Relaxed point defects in Ta2Zr3Hf3S8O6N2 (P1)

Each is one defect in a periodic cell, named by the atoms that it adds and removes. Nearby atoms may have rearranged, and its site needn't be the most stable one. Unless it was free, the lattice is the bulk crystal's, which may come from another functional.

P in place of one S atom (Hf6N4O12PS15Ta4Zr6, charge +1), loosely relaxed in r2SCAN:
48
Lattice="0.098 -7.9412 5.6738 -7.9673 0.0607 5.6731 -0.0225 -8.0653 -5.6776" pbc="T T T"
Zr -1.963 -9.473 -3.222
O -2.768 -8 -1.966
S -0.043 -6.761 -1.771
S -0.577 -10.005 -0.915
O -2.013 -4.769 -0.93
S -0.641 -1.997 -0.938
O -1.947 -12.764 -0.821
O -6.028 -8.74 -0.814
Zr -3.974 -8.565 -0.387
Zr 0.003 -4.606 -0.361
Ta -3.42 -3.884 0.212
Ta -3.369 -12.005 0.419
Ta -7.443 -8.086 0.46
O -3.18 -2.008 0.842
S -1.859 -15.35 0.922
O -3.191 -10.06 0.905
O -7.251 -6.135 0.922
S -1.952 -7.288 0.969
N -4.534 -4.575 1.635
N -3.871 -13.183 1.83
S -1.241 -11.988 1.847
S -1.464 -4.06 1.849
N -7.91 -9.253 1.897
S -5.284 -7.952 1.9
Hf -5.858 -13.397 2.399
Zr -1.851 -9.416 2.417
Hf -6.133 -5.525 2.539
Hf -2.479 -13.958 3.166
Hf -6.5 -9.964 3.234
Hf -2.341 -6.008 3.334
Hf -6.508 -1.962 3.254
O -6.71 -11.959 3.638
O -2.654 -7.959 3.719
O -6.782 -3.989 3.72
S -3.923 -10.592 3.792
S -3.964 -2.611 3.862
S -4.525 -5.899 4.614
S -4.551 -13.891 4.66
O -5.965 -8.722 4.875
Zr -7.82 -12.545 5.296
Zr -3.912 -8.485 5.284
Ta -7.339 -7.976 6.142
O -7.138 -6.009 6.587
S -5.889 -3.286 6.578
P -5.699 -11.344 6.71
S -5.222 -7.892 7.549
N -7.801 -9.166 7.557
S -7.89 -6.589 9.52

P in place of one S atom (Hf6N4O12PS15Ta4Zr6, charge +3), loosely relaxed in r2SCAN:
48
Lattice="0.098 -7.9412 5.6738 -7.9673 0.0607 5.6731 -0.0225 -8.0653 -5.6776" pbc="T T T"
Zr -1.956 -9.348 -3.119
O -2.832 -7.903 -1.919
S 0.006 -6.725 -1.824
S -0.62 -10.006 -0.889
O -1.922 -4.758 -0.907
S -0.716 -1.995 -0.87
O -6.093 -8.72 -0.739
Zr -0.117 -12.662 -0.448
Zr -3.992 -8.602 -0.325
Ta -2.968 -3.65 0.332
Ta -3.457 -12.011 0.446
Ta -7.507 -8.022 0.505
S -1.896 -15.284 0.94
O -3.226 -10.069 0.936
S -1.938 -7.31 0.912
O -7.33 -6.085 0.938
O -3.251 -1.874 0.979
N -4.073 -4.898 1.652
S -1.281 -11.972 1.802
N -3.94 -13.169 1.891
S -5.296 -7.951 1.93
S -1.202 -3.956 1.945
N -7.916 -9.168 1.963
Zr -1.896 -9.36 2.44
Hf -6.059 -5.537 2.524
Hf -2.6 -5.891 3.108
Hf -2.462 -13.887 3.155
Hf -6.516 -9.959 3.275
Hf -6.562 -1.84 3.361
O -6.763 -3.889 3.476
O -2.732 -7.833 3.69
O -6.659 -11.962 3.791
S -0.026 -6.638 3.793
S -4.027 -2.577 3.848
S -3.83 -10.55 3.864
S -4.689 -14.018 4.65
S -4.667 -5.863 4.667
O -2.098 -4.716 4.782
O -5.976 -8.768 4.918
Zr -7.83 -4.544 5.229
Zr -3.927 -8.387 5.273
P -5.04 -12.448 6.013
Ta -7.363 -8.003 6.169
O -7.175 -6.018 6.566
S -5.923 -3.262 6.593
N -7.813 -9.205 7.587
S -5.267 -7.886 7.58
Hf -5.945 -5.329 8.088

P in place of one S atom (Hf6N4O12PS15Ta4Zr6, atomic moments summing to 0.6 μB), loosely relaxed in r2SCAN:
48
Lattice="0.098 -7.9412 5.6738 -7.9673 0.0607 5.6731 -0.0225 -8.0653 -5.6776" pbc="T T T"
Zr -1.943 -9.468 -3.253
O -2.811 -8.01 -1.985
S -0.013 -6.677 -1.836
S -0.598 -9.978 -0.956
O -1.985 -12.776 -0.823
O -6.034 -8.749 -0.838
O -2.055 -4.733 -0.837
Zr -3.992 -8.563 -0.38
Ta -3.393 -12.031 0.436
Ta -7.426 -8.02 0.447
Ta -3.44 -4.008 0.435
O -3.208 -10.064 0.875
S -1.92 -7.324 0.906
O -7.218 -6.057 0.91
O -3.226 -2.061 0.863
S -1.297 -3.976 1.849
N -3.893 -13.2 1.893
S -1.272 -11.977 1.86
N -7.88 -9.193 1.878
S -5.29 -7.948 1.864
N -3.93 -5.142 1.923
Hf -5.889 -13.404 2.419
Zr -1.892 -9.393 2.415
Hf -5.945 -5.392 2.432
Hf -2.49 -13.94 3.221
Hf -6.494 -9.945 3.222
Hf -2.504 -5.93 3.233
O -6.703 -11.95 3.663
O -2.723 -7.922 3.681
O -6.766 -3.944 3.66
S -3.946 -10.615 3.831
S 0.065 -6.616 3.837
P -3.958 -2.731 3.776
S -4.554 -13.904 4.731
S -0.549 -9.903 4.727
S -4.592 -5.899 4.718
O -5.978 -8.674 4.829
Zr -7.895 -12.514 5.274
Zr -3.916 -8.507 5.269
Zr -7.946 -4.518 5.275
Ta -7.373 -7.96 6.11
S -5.855 -11.285 6.582
S -1.846 -7.273 6.586
O -7.158 -6.001 6.578
S -5.892 -3.292 6.588
N -7.85 -9.123 7.547
S -5.245 -7.906 7.53
Hf -6.447 -9.878 8.894

P in place of one S atom (Hf6N4O12PS15Ta4Zr6, charge +2, atomic moments summing to 0.6 μB), loosely relaxed in r2SCAN:
48
Lattice="0.098 -7.9412 5.6738 -7.9673 0.0607 5.6731 -0.0225 -8.0653 -5.6776" pbc="T T T"
Zr -1.959 -9.474 -3.215
O -2.749 -8.005 -1.962
S -0.022 -6.762 -1.761
O -1.978 -4.757 -0.953
S -0.578 -10.013 -0.903
S -0.637 -1.99 -0.912
O -1.976 -12.766 -0.848
O -6.026 -8.718 -0.788
Zr 0.055 -12.619 -0.4
Zr -3.957 -8.559 -0.378
Ta -3.355 -3.864 0.167
Ta -3.389 -12.012 0.415
Ta -7.443 -8.066 0.483
O -3.163 -2.005 0.825
S -1.853 -15.344 0.917
O -3.194 -10.067 0.901
O -7.246 -6.096 0.912
S -1.928 -7.296 0.965
N -4.558 -4.576 1.59
N -3.872 -13.195 1.828
S -1.24 -11.998 1.832
S -1.468 -4.064 1.849
N -7.909 -9.244 1.91
S -5.282 -7.94 1.911
Hf -5.851 -13.401 2.425
Zr -1.838 -9.431 2.4
Hf -6.147 -5.534 2.552
Hf -2.466 -13.968 3.156
Hf -6.501 -9.967 3.237
Hf -2.335 -6.046 3.314
Hf -6.525 -1.933 3.333
O -6.696 -11.965 3.69
O -2.642 -7.98 3.711
O -6.784 -3.966 3.691
S -3.902 -10.597 3.773
S -3.982 -2.605 3.862
S -4.524 -5.9 4.598
S -4.509 -13.892 4.669
O -5.958 -8.744 4.886
Zr -3.907 -8.481 5.268
Zr -7.932 -4.555 5.324
Ta -7.319 -7.989 6.159
P -5.603 -11.386 6.637
O -7.116 -6.02 6.607
S -5.895 -3.289 6.595
N -7.771 -9.194 7.572
S -5.202 -7.923 7.555
S -7.89 -6.596 9.52

P in place of one S atom (Hf12N8O24PS31Ta8Zr12, charge -1), relaxed in r2SCAN:
96
Lattice="-0.1205 -0.1241 -11.3513 7.9296 7.9426 -5.6713 8.1256 -7.9398 5.6763" pbc="T T T"
N 7.888 6.621 -15.129
Hf 9.295 5.882 -13.795
O 9.081 3.878 -13.351
S 3.208 1.913 -12.299
S 11.248 1.92 -12.295
S 7.23 5.914 -12.29
O 5.815 3.141 -12.188
Zr 7.875 3.296 -11.738
Ta 0.446 -0.167 -10.905
Ta 8.48 -0.162 -10.906
Ta 4.374 3.839 -10.879
S 5.961 0.529 -10.444
S 13.97 0.532 -10.441
O 8.679 1.806 -10.439
S 9.937 4.52 -10.437
N 8.003 -1.318 -9.455
S 2.572 -0.108 -9.495
S 10.603 -0.093 -9.493
N 11.964 2.689 -9.453
S 6.568 3.893 -9.484
N 7.959 6.69 -9.461
N 3.951 2.648 -9.447
Zr 5.983 -1.52 -8.921
Zr 13.992 -1.515 -8.911
Hf 9.96 2.48 -8.92
Hf 9.411 -2.062 -8.111
Hf 5.363 1.951 -8.119
Hf 13.384 1.955 -8.119
Hf 9.364 5.943 -8.127
O 9.174 -4.068 -7.72
O 5.148 -0.046 -7.668
O 13.166 -0.038 -7.655
O 9.162 3.94 -7.677
S 3.931 -2.74 -7.508
S 11.961 -2.727 -7.524
S 7.939 1.266 -7.512
S 7.331 -2.019 -6.619
S 3.293 1.983 -6.617
S 11.311 1.985 -6.618
S 7.298 5.971 -6.614
O 5.933 -4.802 -6.502
O 1.898 -0.804 -6.512
O 9.925 -0.761 -6.533
O 5.899 3.2 -6.505
Zr 11.983 -0.654 -6.054
Zr 3.965 -0.636 -6.071
Zr 7.964 3.357 -6.072
Zr 8.048 -4.633 -6.045
Ta 4.535 -4.101 -5.231
Ta 0.501 -0.092 -5.235
Ta 8.53 -0.09 -5.229
Ta 4.486 3.899 -5.229
P 10.046 -3.374 -4.792
O 4.727 -2.138 -4.78
O 12.795 -2.124 -4.78
S 6.011 0.602 -4.766
S 14.04 0.605 -4.757
O 8.736 1.873 -4.757
S 9.996 4.584 -4.753
O 8.755 -6.166 -4.747
S 6.662 -4.041 -3.813
N 8.037 -1.232 -3.778
S 2.635 -0.036 -3.818
S 10.657 -0.024 -3.813
N 3.999 2.755 -3.774
N 12.023 2.756 -3.769
S 6.626 3.957 -3.821
Hf 10.054 -5.43 -3.266
Zr 6.03 -1.455 -3.239
Zr 14.067 -1.454 -3.237
Hf 10.017 2.543 -3.232
Hf 9.467 -2.022 -2.484
Hf 5.41 2.024 -2.438
Hf 13.449 2.025 -2.434
O 9.25 -4.007 -1.971
O 5.206 0.024 -1.988
O 13.235 0.028 -1.985
S 8.026 -6.677 -1.831
S 3.992 -2.677 -1.833
S 12.03 -2.677 -1.836
S 7.993 1.327 -1.833
S 7.393 -1.967 -0.94
O 5.983 -4.743 -0.833
O 1.962 -0.751 -0.84
O 9.987 -0.748 -0.839
Zr 8.057 -4.588 -0.392
Zr 4.024 -0.58 -0.39
Zr 12.045 -0.585 -0.399
Ta 4.584 -4.041 0.451
O 8.837 -6.075 0.917
S 10.102 -3.357 0.913
O 4.785 -2.081 0.9
O 12.817 -2.077 0.895
S 6.721 -3.983 1.858
Hf 10.119 -5.403 2.431
S 8.098 -6.615 3.847
